Relaxed structures from a DFT study of NMe3 adsorbed on bare Ru(0001)

They can include metastable forms and reference structures, such as a clean host or a free molecule. Learned potentials proposed many of the starting structures, and made any amorphous part.

A slab (C3H9NRu64), relaxed in r2SCAN+rVV10 with the first 32 atoms held:
77
Lattice="10.788 0 0 -5.394 9.3427 0 0 0 27" pbc="T T F"
Ru 0 1.557 5
Ru 2.697 1.557 5
Ru 5.394 1.557 5
Ru 8.091 1.557 5
Ru -1.349 3.893 5
Ru 1.349 3.893 5
Ru 4.045 3.893 5
Ru 6.743 3.893 5
Ru -2.697 6.229 5
Ru 0 6.229 5
Ru 2.697 6.229 5
Ru 5.394 6.229 5
Ru -4.045 8.564 5
Ru -1.349 8.564 5
Ru 1.349 8.564 5
Ru 4.045 8.564 5
Ru 1.349 0.779 7.126
Ru 4.045 0.779 7.126
Ru 6.743 0.779 7.126
Ru 9.44 0.779 7.126
Ru 0 3.114 7.126
Ru 2.697 3.114 7.126
Ru 5.394 3.114 7.126
Ru 8.091 3.114 7.126
Ru -1.349 5.45 7.126
Ru 1.349 5.45 7.126
Ru 4.045 5.45 7.126
Ru 6.743 5.45 7.126
Ru -2.697 7.786 7.126
Ru 0 7.786 7.126
Ru 2.697 7.786 7.126
Ru 5.394 7.786 7.126
Ru 1.358 3.888 9.238
Ru 6.752 3.888 9.24
Ru 0.01 6.224 9.245
Ru 2.705 6.224 9.243
Ru -1.339 8.559 9.239
Ru 1.358 8.558 9.246
Ru 4.055 8.559 9.238
Ru 0.016 1.548 9.251
Ru 2.7 1.549 9.251
Ru 5.402 1.551 9.25
Ru 8.1 1.551 9.252
Ru -1.338 3.888 9.252
Ru 4.054 3.887 9.251
Ru -2.687 6.225 9.251
Ru 5.403 6.224 9.251
Ru -4.038 8.566 9.251
Ru 4.077 0.783 11.287
Ru 6.746 0.771 11.299
Ru 9.418 0.783 11.287
Ru -0.014 3.132 11.287
Ru 2.723 3.134 11.289
Ru 5.398 3.111 11.297
Ru 8.097 3.111 11.296
Ru -1.34 5.45 11.299
Ru 1.353 5.449 11.295
Ru 4.047 5.45 11.298
Ru 6.747 5.448 11.297
Ru -2.685 7.756 11.287
Ru 0.006 7.783 11.296
Ru 2.7 7.782 11.295
Ru 5.39 7.753 11.288
Ru 1.353 0.776 11.382
N 1.345 0.781 13.669
H 10.032 0.632 13.843
H 0.482 2.702 13.848
H 2.264 2.676 13.848
H 3.439 0.566 13.86
H -2.87 8.38 13.856
H 5.504 8.418 13.852
C 0.139 0.113 14.197
C 2.525 0.074 14.205
C 1.365 2.159 14.197
H 0.153 0.127 15.296
H 2.501 0.085 15.303
H 1.364 2.14 15.296

A slab (C3H9NRu64), relaxed in r2SCAN+rVV10 with the first 32 atoms held:
77
Lattice="10.788 0 0 -5.394 9.3427 0 0 0 27" pbc="T T F"
Ru 0 1.557 5
Ru 2.697 1.557 5
Ru 5.394 1.557 5
Ru 8.091 1.557 5
Ru -1.349 3.893 5
Ru 1.349 3.893 5
Ru 4.045 3.893 5
Ru 6.743 3.893 5
Ru -2.697 6.229 5
Ru 0 6.229 5
Ru 2.697 6.229 5
Ru 5.394 6.229 5
Ru -4.045 8.564 5
Ru -1.349 8.564 5
Ru 1.349 8.564 5
Ru 4.045 8.564 5
Ru 1.349 0.779 7.126
Ru 4.045 0.779 7.126
Ru 6.743 0.779 7.126
Ru 9.44 0.779 7.126
Ru 0 3.114 7.126
Ru 2.697 3.114 7.126
Ru 5.394 3.114 7.126
Ru 8.091 3.114 7.126
Ru -1.349 5.45 7.126
Ru 1.349 5.45 7.126
Ru 4.045 5.45 7.126
Ru 6.743 5.45 7.126
Ru -2.697 7.786 7.126
Ru 0 7.786 7.126
Ru 2.697 7.786 7.126
Ru 5.394 7.786 7.126
Ru 2.705 1.554 9.249
Ru 1.359 3.887 9.244
Ru 4.053 3.886 9.243
Ru 0.008 6.227 9.244
Ru 2.706 6.224 9.247
Ru 5.404 6.226 9.243
Ru -4.039 8.559 9.248
Ru -1.338 8.559 9.248
Ru 1.355 8.558 9.244
Ru 4.056 8.559 9.244
Ru 8.1 1.55 9.252
Ru 0.006 1.554 9.253
Ru 5.405 1.554 9.253
Ru -1.338 3.889 9.251
Ru 6.749 3.889 9.251
Ru -2.688 6.221 9.253
Ru 1.332 0.789 11.312
Ru 4.072 0.79 11.312
Ru 6.756 0.774 11.294
Ru 9.436 0.774 11.294
Ru 0.002 3.121 11.294
Ru 2.703 3.133 11.29
Ru 5.402 3.122 11.295
Ru 8.096 3.112 11.298
Ru -1.337 5.442 11.294
Ru 1.351 5.447 11.297
Ru 4.052 5.447 11.297
Ru 6.74 5.441 11.295
Ru -2.694 7.757 11.312
Ru 0.021 7.774 11.29
Ru 2.701 7.786 11.297
Ru 5.382 7.772 11.29
H 3.985 0.731 13.404
H 1.434 0.759 13.404
H -2.701 7.866 13.41
C 1.517 0.704 14.538
C 3.902 0.681 14.537
C -2.703 7.968 14.543
N 2.703 0.005 14.915
H 4.788 0.149 14.882
H 0.621 0.19 14.882
H 1.533 1.736 14.886
H 3.906 1.714 14.885
H -3.606 7.467 14.888
H -1.812 7.45 14.894

A slab (C3H9NRu64), relaxed in rev-vdW-DF2 with the first 32 atoms held:
77
Lattice="10.8452 0 0 -5.4226 9.3922 0 0 0 27.1431" pbc="T T F"
Ru 0 1.565 5.026
Ru 2.711 1.565 5.026
Ru 5.423 1.565 5.026
Ru 8.134 1.565 5.026
Ru -1.356 3.914 5.026
Ru 1.356 3.914 5.026
Ru 4.066 3.914 5.026
Ru 6.779 3.914 5.026
Ru -2.711 6.262 5.026
Ru 0 6.262 5.026
Ru 2.711 6.262 5.026
Ru 5.423 6.262 5.026
Ru -4.066 8.609 5.026
Ru -1.356 8.609 5.026
Ru 1.356 8.609 5.026
Ru 4.066 8.609 5.026
Ru 1.356 0.783 7.164
Ru 4.066 0.783 7.164
Ru 6.779 0.783 7.164
Ru 9.49 0.783 7.164
Ru 0 3.131 7.164
Ru 2.711 3.131 7.164
Ru 5.423 3.131 7.164
Ru 8.134 3.131 7.164
Ru -1.356 5.479 7.164
Ru 1.356 5.479 7.164
Ru 4.066 5.479 7.164
Ru 6.779 5.479 7.164
Ru -2.711 7.827 7.164
Ru 0 7.827 7.164
Ru 2.711 7.827 7.164
Ru 5.423 7.827 7.164
Ru 0.014 1.557 9.3
Ru 2.712 1.558 9.3
Ru 5.428 1.56 9.297
Ru 8.142 1.56 9.298
Ru -1.347 3.909 9.298
Ru 1.363 3.909 9.287
Ru 4.073 3.909 9.298
Ru 6.786 3.909 9.288
Ru -2.704 6.259 9.297
Ru 0.008 6.258 9.293
Ru 2.717 6.258 9.291
Ru 5.43 6.259 9.298
Ru -4.06 8.613 9.3
Ru -1.349 8.606 9.288
Ru 1.363 8.605 9.293
Ru 4.074 8.605 9.287
Ru 4.097 0.787 11.348
Ru 9.466 0.787 11.348
Ru -0.015 3.149 11.348
Ru 2.734 3.151 11.349
Ru -2.7 7.799 11.348
Ru 5.417 7.797 11.349
Ru 6.781 0.776 11.359
Ru 5.426 3.129 11.357
Ru 8.138 3.128 11.357
Ru -1.348 5.48 11.359
Ru 1.359 5.477 11.356
Ru 4.067 5.479 11.358
Ru 6.781 5.477 11.357
Ru 0.003 7.825 11.357
Ru 2.714 7.825 11.356
Ru 1.359 0.781 11.451
N 1.356 0.783 13.759
H 3.466 0.618 13.938
H 10.093 0.583 13.937
H 0.442 2.693 13.934
H 2.235 2.708 13.938
H 5.58 8.429 13.936
H -2.84 8.45 13.94
C 0.163 0.081 14.289
C 2.559 0.102 14.291
C 1.343 2.166 14.289
H 0.181 0.09 15.396
H 2.541 0.114 15.399
H 1.339 2.146 15.396

A slab (C3H9NRu64), relaxed in vdW-DF2 with the first 32 atoms held:
77
Lattice="11.1785 0 0 -5.5893 9.6809 0 0 0 27.9774" pbc="T T F"
Ru 0 1.613 5.181
Ru 2.795 1.613 5.181
Ru 5.589 1.613 5.181
Ru 8.384 1.613 5.181
Ru -1.398 4.034 5.181
Ru 1.398 4.034 5.181
Ru 4.191 4.034 5.181
Ru 6.987 4.034 5.181
Ru -2.795 6.455 5.181
Ru 0 6.455 5.181
Ru 2.795 6.455 5.181
Ru 5.589 6.455 5.181
Ru -4.191 8.874 5.181
Ru -1.398 8.874 5.181
Ru 1.398 8.874 5.181
Ru 4.191 8.874 5.181
Ru 1.398 0.807 7.384
Ru 4.191 0.807 7.384
Ru 6.987 0.807 7.384
Ru 9.782 0.807 7.384
Ru 0 3.227 7.384
Ru 2.795 3.227 7.384
Ru 5.589 3.227 7.384
Ru 8.384 3.227 7.384
Ru -1.398 5.647 7.384
Ru 1.398 5.647 7.384
Ru 4.191 5.647 7.384
Ru 6.987 5.647 7.384
Ru -2.795 8.068 7.384
Ru 0 8.068 7.384
Ru 2.795 8.068 7.384
Ru 5.589 8.068 7.384
Ru 0.017 1.604 9.591
Ru 2.791 1.605 9.591
Ru 5.595 1.609 9.581
Ru 8.391 1.609 9.582
Ru -1.39 4.03 9.582
Ru 1.404 4.029 9.572
Ru 4.198 4.029 9.582
Ru 6.993 4.03 9.572
Ru -2.788 6.452 9.581
Ru 0.008 6.451 9.577
Ru 2.799 6.452 9.576
Ru 5.596 6.451 9.582
Ru -4.186 8.882 9.591
Ru -1.392 8.871 9.572
Ru 1.404 8.87 9.578
Ru 4.2 8.871 9.572
Ru 4.225 0.81 11.692
Ru 6.988 0.799 11.705
Ru 9.755 0.811 11.692
Ru -0.017 3.249 11.692
Ru 5.591 3.225 11.703
Ru 8.389 3.224 11.702
Ru 2.819 3.25 11.694
Ru -1.389 5.649 11.705
Ru 1.4 5.644 11.703
Ru 4.192 5.648 11.704
Ru 6.989 5.647 11.703
Ru -2.782 8.038 11.692
Ru 5.581 8.035 11.694
Ru 0.001 8.067 11.703
Ru 2.799 8.067 11.703
Ru 1.4 0.805 11.824
N 1.398 0.806 14.314
H 3.503 0.55 14.497
H 10.458 0.672 14.487
H 2.341 2.707 14.489
H 0.566 2.758 14.495
H -3.017 8.719 14.489
H 5.712 8.791 14.495
C 0.163 0.142 14.844
C 2.589 0.069 14.846
C 1.439 2.207 14.845
H 2.576 0.071 15.944
H 0.17 0.152 15.943
H 1.442 2.195 15.943
